Relaxed crystal structures

AlVSeS3 (P3m1), relaxed in r2SCAN+rVV10:
{"group": "P3m1", "cell": {"a": 3.315, "c": 12.108}, "sites": [["Al", "1a", 0, 0, 0], ["V", "1b", "1/3", "2/3", 0.4631], ["Se", "1b", "1/3", "2/3", 0.8477], ["S", "1a", 0, 0, 0.3478], ["S", "1c", "2/3", "1/3", 0.1012], ["S", "1c", "2/3", "1/3", 0.5796]]}

AlVSeS3 (P21), relaxed in r2SCAN+rVV10:
{"group": "P2_1", "cell": {"a": 10.14, "b": 5.33, "c": 5.611, "beta": 90.11}, "sites": [["Al", "2a", 0.2443, 0, 0.2498], ["V", "2a", 0.2445, 0.001, 0.7534], ["Se", "2a", 0.3736, 0.2494, 0.5184], ["S", "2a", 0.1262, 0.7754, 0.5153], ["S", "2a", 0.3648, 0.7742, 0.9868], ["S", "2a", 0.1247, 0.2273, 0.9861]]}

AlVSeS3 (C2/m), relaxed in r2SCAN+rVV10:
{"group": "C2/m", "cell": {"a": 24.039, "b": 3.444, "c": 6.246, "beta": 91.73}, "sites": [["V", "4i", 0.3015, 0, 0.5634], ["S", "4i", 0.2488, 0, 0.259], ["S", "4i", 0.8655, 0, 0.4577], ["S", "4i", 0.365, 0, 0.9079], ["Al", "4i", 0.8879, 0, 0.1105], ["Se", "4i", 0.9889, 0, 0.1764]]}

AlVSeS3 (Cm), relaxed in r2SCAN+rVV10:
{"group": "Cm", "cell": {"a": 12.052, "b": 6.985, "c": 36.844, "beta": 91.82}, "sites": [["Al", "2a", 0, 0, 0], ["Al", "2a", 0.0108, 0, 0.1222], ["Al", "2a", 0.0247, 0, 0.3029], ["Al", "2a", 0.1899, 0, 0.2208], ["Al", "2a", 0.313, 0, 0.8497], ["Al", "2a", 0.3455, 0, 0.1392], ["Al", "2a", 0.5021, 0, 0.0578], ["Al", "2a", 0.6806, 0, 0.1567], ["Al", "2a", 0.6913, 0, 0.2819], ["Al", "4b", 0.2571, 0.2453, 0.0578], ["Al", "4b", 0.4339, 0.2436, 0.2207], ["V", "2a", 0.1149, 0, 0.7548], ["V", "2a", 0.3593, 0, 0.3778], ["V", "2a", 0.6437, 0, 0.7481], ["V", "2a", 0.6646, 0, 0.9735], ["V", "2a", 0.8013, 0, 0.9093], ["V", "2a", 0.8834, 0, 0.3769], ["V", "2a", 0.9834, 0, 0.8264], ["V", "4b", 0.08, 0.2869, 0.9086], ["V", "4b", 0.1081, 0.2243, 0.3781], ["V", "4b", 0.3872, 0.2747, 0.7538], ["Se", "2a", 0.0009, 0, 0.5923], ["Se", "2a", 0.3229, 0, 0.6463], ["Se", "2a", 0.3686, 0, 0.4819], ["Se", "2a", 0.6913, 0, 0.5364], ["Se", "2a", 0.9605, 0, 0.7089], ["Se", "4b", 0.0667, 0.261, 0.6267], ["Se", "4b", 0.125, 0.2407, 0.5018], ["Se", "4b", 0.2556, 0.2616, 0.6126], ["Se", "4b", 0.4359, 0.2613, 0.5158], ["S", "2a", 0.0156, 0, 0.184], ["S", "2a", 0.0363, 0, 0.418], ["S", "2a", 0.1384, 0, 0.871], ["S", "2a", 0.1838, 0, 0.0998], ["S", "2a", 0.1894, 0, 0.3363], ["S", "2a", 0.3018, 0, 0.7882], ["S", "2a", 0.3354, 0, 0.0258], ["S", "2a", 0.3559, 0, 0.2535], ["S", "2a", 0.4653, 0, 0.7218], ["S", "2a", 0.4893, 0, 0.9449], ["S", "2a", 0.5074, 0, 0.1794], ["S", "2a", 0.5319, 0, 0.4063], ["S", "2a", 0.6486, 0, 0.8678], ["S", "2a", 0.6756, 0, 0.0955], ["S", "2a", 0.6971, 0, 0.3412], ["S", "2a", 0.8039, 0, 0.7924], ["S", "2a", 0.8254, 0, 0.0227], ["S", "2a", 0.8645, 0, 0.2562], ["S", "2a", 0.9928, 0, 0.9407], ["S", "4b", 0.0522, 0.2517, 0.7913], ["S", "4b", 0.0905, 0.2661, 0.0225], ["S", "4b", 0.1013, 0.2359, 0.2566], ["S", "4b", 0.2142, 0.2421, 0.7191], ["S", "4b", 0.244, 0.25, 0.9446], ["S", "4b", 0.2696, 0.2365, 0.1792], ["S", "4b", 0.2851, 0.2483, 0.4096], ["S", "4b", 0.4051, 0.2652, 0.8702], ["S", "4b", 0.4217, 0.2368, 0.1001], ["S", "4b", 0.4492, 0.2582, 0.3359]]}

AlVSeS3 (P21/m), relaxed in r2SCAN+rVV10:
{"group": "P2_1/m", "cell": {"a": 6.188, "b": 6.944, "c": 12.948, "beta": 108.75}, "sites": [["V", "2a", 0, 0, 0], ["V", "2e", 0.5388, 0.25, 0.0014], ["S", "4f", 0.4071, 0.0056, 0.1103], ["S", "2e", 0.9121, 0.25, 0.1117], ["S", "2e", 0.116, 0.25, 0.9023], ["Al", "4f", 0.5922, 0.008, 0.2985], ["S", "2e", 0.8245, 0.25, 0.3381], ["S", "2e", 0.2094, 0.25, 0.6397], ["Se", "4f", 0.3238, 0.084, 0.3967]]}

AlVSeS3 (P1), relaxed in r2SCAN+rVV10:
{"group": "P1", "cell": {"a": 6.964, "b": 6.994, "c": 37.016, "alpha": 85.17, "beta": 87.67, "gamma": 60.29}, "sites": [["Al", "1a", 0, 0, 0], ["Al", "1a", 0.0001, 0.4874, 0.0001], ["Al", "1a", 0.1642, 0.0872, 0.1611], ["Al", "1a", 0.1716, 0.6123, 0.0994], ["Al", "1a", 0.1731, 0.5556, 0.2186], ["Al", "1a", 0.503, 0.0186, 0.9425], ["Al", "1a", 0.5049, 0.9621, 0.0619], ["Al", "1a", 0.5126, 0.4873, 0.0001], ["Al", "1a", 0.514, 0.7428, 0.5037], ["Al", "1a", 0.6761, 0.0871, 0.161], ["Al", "1a", 0.6768, 0.574, 0.1611], ["Al", "1a", 0.8393, 0.4222, 0.808], ["Al", "1a", 0.8474, 0.1413, 0.3678], ["V", "1a", 0.0313, 0.2858, 0.4621], ["V", "1a", 0.0319, 0.7315, 0.4618], ["V", "1a", 0.1696, 0.6966, 0.9146], ["V", "1a", 0.1799, 0.4638, 0.395], ["V", "1a", 0.3168, 0.8738, 0.8481], ["V", "1a", 0.3367, 0.422, 0.8491], ["V", "1a", 0.3641, 0.1341, 0.3099], ["V", "1a", 0.3713, 0.6915, 0.3106], ["V", "1a", 0.479, 0.2862, 0.4614], ["V", "1a", 0.5059, 0.8783, 0.2457], ["V", "1a", 0.7988, 0.6916, 0.3106], ["V", "1a", 0.8383, 0.2872, 0.0802], ["V", "1a", 0.864, 0.8933, 0.8496], ["Se", "1a", 0.0401, 0.3247, 0.5888], ["Se", "1a", 0.1844, 0.4147, 0.5069], ["Se", "1a", 0.291, 0.8553, 0.7291], ["Se", "1a", 0.3513, 0.6317, 0.6171], ["Se", "1a", 0.4109, 0.0186, 0.6812], ["Se", "1a", 0.4845, 0.8109, 0.5733], ["Se", "1a", 0.4895, 0.4832, 0.7177], ["Se", "1a", 0.5718, 0.2553, 0.6097], ["Se", "1a", 0.7519, 0.9355, 0.707], ["Se", "1a", 0.8445, 0.7048, 0.595], ["Se", "1a", 0.8545, 0.3716, 0.7379], ["Se", "1a", 0.9095, 0.1738, 0.6367], ["Se", "1a", 0.9804, 0.5644, 0.6958], ["S", "1a", 0.0069, 0.0453, 0.8861], ["S", "1a", 0.0068, 0.5479, 0.8838], ["S", "1a", 0.0225, 0.3326, 0.3492], ["S", "1a", 0.0256, 0.7934, 0.3491], ["S", "1a", 0.1521, 0.9304, 0.4997], ["S", "1a", 0.1583, 0.1468, 0.0393], ["S", "1a", 0.1646, 0.7417, 0.8091], ["S", "1a", 0.1711, 0.6416, 0.0367], ["S", "1a", 0.1745, 0.0267, 0.275], ["S", "1a", 0.1754, 0.5242, 0.2785], ["S", "1a", 0.2011, 0.2292, 0.8114], ["S", "1a", 0.3244, 0.3672, 0.9627], ["S", "1a", 0.3256, 0.8292, 0.9631], ["S", "1a", 0.3442, 0.1208, 0.4258], ["S", "1a", 0.3463, 0.6164, 0.4257], ["S", "1a", 0.3514, 0.209, 0.1977], ["S", "1a", 0.351, 0.7448, 0.1975], ["S", "1a", 0.4894, 0.3327, 0.3493], ["S", "1a", 0.5009, 0.0457, 0.8826], ["S", "1a", 0.5055, 0.9329, 0.124], ["S", "1a", 0.5061, 0.5469, 0.8858], ["S", "1a", 0.5122, 0.8198, 0.3514], ["S", "1a", 0.5194, 0.4273, 0.1211], ["S", "1a", 0.6522, 0.7793, 0.8119], ["S", "1a", 0.6638, 0.2331, 0.811], ["S", "1a", 0.6759, 0.0274, 0.275], ["S", "1a", 0.6773, 0.1463, 0.0391], ["S", "1a", 0.6773, 0.5219, 0.2746], ["S", "1a", 0.6784, 0.6261, 0.0395], ["S", "1a", 0.6908, 0.9307, 0.4982], ["S", "1a", 0.6964, 0.3854, 0.4999], ["S", "1a", 0.8155, 0.7451, 0.1976], ["S", "1a", 0.8374, 0.3396, 0.967], ["S", "1a", 0.8394, 0.2347, 0.1938], ["S", "1a", 0.8484, 0.1139, 0.4296], ["S", "1a", 0.8495, 0.6142, 0.4259], ["S", "1a", 0.8618, 0.829, 0.9628], ["S", "1a", 0.9978, 0.9496, 0.121], ["S", "1a", 0.9987, 0.4276, 0.1213]]}

AlVSeS3 (P-1), relaxed in r2SCAN+rVV10:
{"group": "P-1", "cell": {"a": 6.265, "b": 6.905, "c": 12.129, "alpha": 91.06, "beta": 90.37, "gamma": 90.86}, "sites": [["Al", "2i", 0.0872, 0.1441, 0.2699], ["Al", "2i", 0.1085, 0.6436, 0.2686], ["V", "2i", 0.4375, 0.1024, 0.8966], ["V", "2i", 0.4475, 0.6364, 0.9014], ["Se", "2i", 0.0843, 0.1573, 0.4852], ["Se", "2i", 0.2248, 0.6789, 0.4596], ["S", "2i", 0.1035, 0.1137, 0.7727], ["S", "2i", 0.1062, 0.6063, 0.7677], ["S", "2i", 0.2537, 0.8739, 0.0001], ["S", "2i", 0.2612, 0.3706, 0.9945], ["S", "2i", 0.4386, 0.135, 0.237], ["S", "2i", 0.451, 0.6285, 0.2183]]}

Al2SeS3 (P-1), no spin, relaxed in r2SCAN+rVV10:
{"group": "P-1", "cell": {"a": 6.203, "b": 7.12, "c": 11.858, "alpha": 90.77, "beta": 91.13, "gamma": 90.6}, "sites": [["Al", "2i", 0.1362, 0.1386, 0.2703], ["Al", "2i", 0.1513, 0.6429, 0.275], ["Al", "2i", 0.4084, 0.117, 0.8854], ["Al", "2i", 0.4096, 0.6248, 0.8851], ["Se", "2i", 0.0875, 0.1524, 0.489], ["Se", "2i", 0.2284, 0.6795, 0.4759], ["S", "2i", 0.0454, 0.1157, 0.7817], ["S", "2i", 0.0428, 0.6087, 0.7788], ["S", "2i", 0.2774, 0.8716, -0.0016], ["S", "2i", 0.2778, 0.3718, 1.0011], ["S", "2i", 0.4895, 0.1313, 0.248], ["S", "2i", 0.5016, 0.6296, 0.2378]]}

AlVSeS3 (P21/m), relaxed in r2SCAN+rVV10:
{"group": "P2_1/m", "cell": {"a": 8.435, "b": 3.434, "c": 15.853, "beta": 92.29}, "sites": [["Al", "2e", 0.0087, 0.25, 0.1001], ["Al", "2e", 0.3564, 0.25, 0.9592], ["V", "2e", 0.2004, 0.25, 0.6907], ["V", "2e", 0.6014, 0.25, 0.438], ["Se", "2e", 0.0395, 0.25, 0.331], ["Se", "2e", 0.2086, 0.25, 0.2209], ["S", "2e", 0.1502, 0.25, 0.8455], ["S", "2e", 0.1928, 0.25, 0.5494], ["S", "2e", 0.4941, 0.25, 0.0918], ["S", "2e", 0.5943, 0.25, 0.5825], ["S", "2e", 0.6219, 0.25, 0.2872], ["S", "2e", 0.8386, 0.25, 0.9771]]}
